Relaxed structures from a DFT study of RuO4 adsorbed on Ru/Si-terminated CsCl-type RuSi(110)

They can include metastable forms and reference structures, such as a clean host or a free molecule. Learned potentials proposed many of the starting structures, and made any amorphous part.

A slab (O4Ru33Si32, net moment 1 μB), relaxed in rev-vdW-DF2 with the first 32 atoms held:
69
Lattice="10.1525 0 0 -3.3842 9.5719 0 0 0 22.5" pbc="T T F"
Ru 0.846 1.196 6
Si 3.384 1.196 6
Ru 5.922 1.196 6
Si 8.46 1.196 6
Si 0 3.59 6
Ru 2.538 3.59 6
Si 5.076 3.59 6
Ru 7.614 3.59 6
Ru -0.846 5.982 6
Si 1.692 5.982 6
Ru 4.23 5.982 6
Si 6.768 5.982 6
Si -1.692 8.375 6
Ru 0.846 8.375 6
Si 3.384 8.375 6
Ru 5.922 8.375 6
Si 0 0 8.072
Ru 2.538 0 8.072
Si 5.076 0 8.072
Ru 7.614 0 8.072
Ru -0.846 2.393 8.072
Si 1.692 2.393 8.072
Ru 4.23 2.393 8.072
Si 6.768 2.393 8.072
Si -1.692 4.786 8.072
Ru 0.846 4.786 8.072
Si 3.384 4.786 8.072
Ru 5.922 4.786 8.072
Ru -2.538 7.179 8.072
Si 0 7.179 8.072
Ru 2.538 7.179 8.072
Si 5.076 7.179 8.072
Ru 5.933 1.208 10.009
Ru 0.889 1.273 10.027
Ru 7.672 3.656 10.027
Ru 5.93 8.389 10.008
Si 8.524 1.286 10.094
Ru 2.569 3.638 10.104
Ru -0.81 6.028 10.104
Si 3.329 8.296 10.129
Si 3.387 1.178 10.177
Si 5.093 3.515 10.177
Si 0.014 3.609 10.179
Ru 4.248 6.003 10.165
Si 6.749 5.979 10.176
Si -1.768 8.367 10.177
Ru 0.861 8.4 10.167
Si 1.695 5.986 10.275
Ru 7.627 0.015 11.881
Ru 4.187 2.295 12.14
Ru 9.287 2.367 12.095
Ru 5.936 4.548 12.145
Ru 7.535 7.105 12.14
Ru -1.077 9.507 12.145
Ru 0.81 4.736 12.162
Si 3.344 4.722 12.229
Si -0.048 7.12 12.23
Ru 2.595 7.258 12.211
Si 1.611 2.301 12.258
Si 8.4 4.68 12.258
Si 5.198 6.826 12.541
Si 1.317 9.571 12.54
Si 6.678 2.164 12.909
Si 6.583 9.411 12.911
O 4.203 7.182 13.836
O 1.985 8.75 13.834
Ru 3.979 9.218 14.173
O 6.896 1.54 14.444
O 5.92 9.411 14.445

A slab (O4Ru33Si32, net moment 0.9 μB), relaxed in rev-vdW-DF2 with the first 32 atoms held:
69
Lattice="10.1525 0 0 -3.3842 9.5719 0 0 0 22.5" pbc="T T F"
Ru 0.846 1.196 6
Si 3.384 1.196 6
Ru 5.922 1.196 6
Si 8.46 1.196 6
Si 0 3.59 6
Ru 2.538 3.59 6
Si 5.076 3.59 6
Ru 7.614 3.59 6
Ru -0.846 5.982 6
Si 1.692 5.982 6
Ru 4.23 5.982 6
Si 6.768 5.982 6
Si -1.692 8.375 6
Ru 0.846 8.375 6
Si 3.384 8.375 6
Ru 5.922 8.375 6
Si 0 0 8.072
Ru 2.538 0 8.072
Si 5.076 0 8.072
Ru 7.614 0 8.072
Ru -0.846 2.393 8.072
Si 1.692 2.393 8.072
Ru 4.23 2.393 8.072
Si 6.768 2.393 8.072
Si -1.692 4.786 8.072
Ru 0.846 4.786 8.072
Si 3.384 4.786 8.072
Ru 5.922 4.786 8.072
Ru -2.538 7.179 8.072
Si 0 7.179 8.072
Ru 2.538 7.179 8.072
Si 5.076 7.179 8.072
Ru 7.578 3.523 10.033
Ru 4.205 5.926 10.039
Ru -0.869 5.988 10.013
Ru 5.917 8.375 9.982
Ru 0.872 1.239 10.052
Ru 5.918 1.157 10.117
Ru 2.52 3.591 10.124
Si 6.717 5.896 10.123
Ru 0.854 8.37 10.1
Si -1.653 8.457 10.124
Si 3.39 1.204 10.229
Si 8.512 1.175 10.214
Si -0.026 3.65 10.207
Si 5.07 3.572 10.194
Si 1.67 6 10.2
Si 3.446 8.372 10.2
Ru 7.534 7.231 11.914
Ru 5.973 4.764 12.11
Ru -0.914 9.554 12.131
Si 5.125 0.011 12.236
Ru 7.709 0.002 12.169
Si 1.681 2.377 12.229
Ru 4.247 2.405 12.15
Si 6.815 2.415 12.237
Ru -0.837 2.487 12.158
Si 3.436 4.841 12.242
Ru 0.824 4.873 12.167
Ru 2.661 7.206 12.158
Si 0.241 7.205 12.67
Si -0.026 0.14 12.852
Si -1.632 4.966 12.856
Si 5.151 7.229 12.871
O -0.495 7.965 13.961
Ru -2.461 7.374 14.271
O -1.869 5.496 14.417
O 5.761 6.902 14.385
O -2.957 9.282 14.39

A slab (O4Ru33Si32, net moment 1.5 μB), relaxed in rev-vdW-DF2 with the first 32 atoms held:
69
Lattice="10.1525 0 0 -3.3842 9.5719 0 0 0 22.5" pbc="T T F"
Ru 0.846 1.196 6
Si 3.384 1.196 6
Ru 5.922 1.196 6
Si 8.46 1.196 6
Si 0 3.59 6
Ru 2.538 3.59 6
Si 5.076 3.59 6
Ru 7.614 3.59 6
Ru -0.846 5.982 6
Si 1.692 5.982 6
Ru 4.23 5.982 6
Si 6.768 5.982 6
Si -1.692 8.375 6
Ru 0.846 8.375 6
Si 3.384 8.375 6
Ru 5.922 8.375 6
Si 0 0 8.072
Ru 2.538 0 8.072
Si 5.076 0 8.072
Ru 7.614 0 8.072
Ru -0.846 2.393 8.072
Si 1.692 2.393 8.072
Ru 4.23 2.393 8.072
Si 6.768 2.393 8.072
Si -1.692 4.786 8.072
Ru 0.846 4.786 8.072
Si 3.384 4.786 8.072
Ru 5.922 4.786 8.072
Ru -2.538 7.179 8.072
Si 0 7.179 8.072
Ru 2.538 7.179 8.072
Si 5.076 7.179 8.072
Ru 0.88 1.231 10.037
Ru 4.209 5.939 10.037
Ru 5.878 8.406 9.965
Ru 5.941 1.182 10.116
Ru 2.567 3.569 10.082
Ru 7.628 3.587 10.114
Si 6.693 5.88 10.114
Ru 0.851 8.361 10.115
Si -1.62 8.481 10.114
Si 3.393 1.204 10.219
Si 8.49 1.171 10.199
Si 0.013 3.587 10.165
Si 5.072 3.58 10.219
Si 1.699 5.971 10.165
Si 3.418 8.356 10.2
Ru -0.936 6.044 10.297
Ru 7.195 7.477 11.859
Ru -0.817 2.341 12.139
Ru 0.949 4.715 12.119
Ru 5.917 4.866 12.133
Ru 2.599 7.17 12.14
Ru -0.923 9.553 12.134
Ru 4.259 2.374 12.159
Ru 4.307 9.519 12.164
Si 1.68 2.278 12.257
Si 6.799 2.359 12.252
Si 3.49 4.836 12.258
Si 1.736 9.556 12.252
Si -1.47 4.636 12.427
Si 0.218 7.022 12.424
Si -0.02 0.14 12.978
Si 4.94 7.153 12.979
O 7.764 5.196 13.679
O -0.617 7.703 13.675
Ru 7.538 7.236 14.134
O 5.632 6.861 14.463
O -2.897 9.157 14.463

A slab (O4Ru33Si32), relaxed in rev-vdW-DF2 with the first 32 atoms held:
69
Lattice="10.1525 0 0 -3.3842 9.5719 0 0 0 22.5" pbc="T T F"
Ru 0.846 1.196 6
Si 3.384 1.196 6
Ru 5.922 1.196 6
Si 8.46 1.196 6
Si 0 3.59 6
Ru 2.538 3.59 6
Si 5.076 3.59 6
Ru 7.614 3.59 6
Ru -0.846 5.982 6
Si 1.692 5.982 6
Ru 4.23 5.982 6
Si 6.768 5.982 6
Si -1.692 8.375 6
Ru 0.846 8.375 6
Si 3.384 8.375 6
Ru 5.922 8.375 6
Si 0 0 8.072
Ru 2.538 0 8.072
Si 5.076 0 8.072
Ru 7.614 0 8.072
Ru -0.846 2.393 8.072
Si 1.692 2.393 8.072
Ru 4.23 2.393 8.072
Si 6.768 2.393 8.072
Si -1.692 4.786 8.072
Ru 0.846 4.786 8.072
Si 3.384 4.786 8.072
Ru 5.922 4.786 8.072
Ru -2.538 7.179 8.072
Si 0 7.179 8.072
Ru 2.538 7.179 8.072
Si 5.076 7.179 8.072
Ru 2.538 3.597 10.035
Ru 4.223 5.98 10.036
Si 3.391 1.215 10.137
Ru 5.908 1.179 10.065
Si 8.414 1.229 10.125
Si 5.056 3.603 10.127
Ru 7.626 3.609 10.065
Si 6.753 5.969 10.137
Ru 0.877 1.202 10.156
Si 0.02 3.598 10.195
Ru -0.838 6.002 10.167
Si 1.728 5.957 10.158
Ru 5.927 8.344 10.157
Ru 0.831 8.362 10.167
Si 3.383 8.354 10.195
Si -1.663 8.355 10.315
Si 9.937 0.152 11.976
Ru 7.508 0.105 12.129
Ru 4.204 2.436 12.065
Ru 9.173 2.458 12.129
Ru 5.874 4.796 12.065
Ru 2.73 0.135 12.217
Si 6.666 2.466 12.183
Ru 0.938 4.705 12.156
Ru 7.551 6.954 12.217
Ru 2.646 7.12 12.157
Si -1.636 4.756 12.253
Si 3.426 4.756 12.295
Si 0.251 7.001 12.314
Si 1.739 9.529 12.254
Si 1.66 2.389 12.606
Si 5.07 7.211 12.605
O -0.829 7.762 13.355
O 9.281 0.616 13.611
Ru -2.625 9.035 13.812
O 1.829 1.232 13.867
O 6.216 7.436 13.866
